Trigonal Mn2Fe3AlS8 from first principles

Mn2Fe3AlS8 was built from Mn2Cr3AlS8 (R-3m; itself a constructed crystal) by replacing Cr by Fe.

Our DFT code relaxed the cell in r2SCAN, with our DFT code's soft PAW datasets, plane waves to 500 eV, Gaussian smearing of 0.1 eV. A copy was also relaxed with PBEsol (our DFT code).

Computing times, on virtual CPUs of a shared AMD EPYC server
Method | k-points | One run
r2SCAN (our DFT code) | 5×5×5 | 85 s on 1 CPU
r2SCAN (VASP) | 5×5×5 | not given
PBEsol (our DFT code) | 5×5×5 | 77 s on 1 CPU
r2SCAN+rVV10 (our DFT code) | 5×5×5 | 59 s on 1 CPU
HSE06 (our DFT code) | 5×5×5 | 55 s on 12 CPUs
HISS (our DFT code) | 5×5×5 | 61 s on 12 CPUs
One run is the wall time to compute the 14-atom cell from scratch, at fixed geometry with those k-points, plus any analysis of its bands, orbitals and charges, which differs between methods.

r2SCAN tends to overstate a metal's moments. The formation energy's elemental references include antiferromagnetic fcc Mn and the S8 molecule. Bulk Mn2Fe3AlS8 was computed with one antiparallel order, which can lower its symmetry. At its relaxed geometry under PBEsol, the parallel order ends within 15 meV per magnetic atom, so the true order is left open.

Method | Formation energy (eV/atom) | Spin moment per atom (μB) | Volume per atom (Å³)
r2SCAN | −0.823 | 0.36 | 18.37
PBEsol | −0.605 | 0.50 | 15.70

It has no band gap in r2SCAN, and the states at the Fermi level are mainly Fe d. Local-orbital LDA in the program CP2K has no result, as it didn't converge within the allowed steps. PBEsol+DMFT in the program w2dynamics has no result, as it moved more charge than its fixed density allows.

At 0 K, the machine-learned potential PET-OMat-S finds no imaginary vibration at the zone centre.

The crystal is trigonal (R-3m). Its primitive cell in POSCAR format:
Mn2Fe3AlS8
1.0
-3.559 2.0548 5.8628
0 -4.1096 5.8628
3.559 2.0548 5.8628
Al S Fe Mn
1 8 3 2
Direct
0 0 0
0.2432 0.2432 0.2432
0.7568 0.7568 0.7568
0.2397 0.7748 0.2397
0.7603 0.2252 0.7603
0.2397 0.2397 0.7748
0.7603 0.7603 0.2252
0.7748 0.2397 0.2397
0.2252 0.7603 0.7603
0 0 0.5
0.5 0 0
0 0.5 0
0.3735 0.3735 0.3735
0.6265 0.6265 0.6265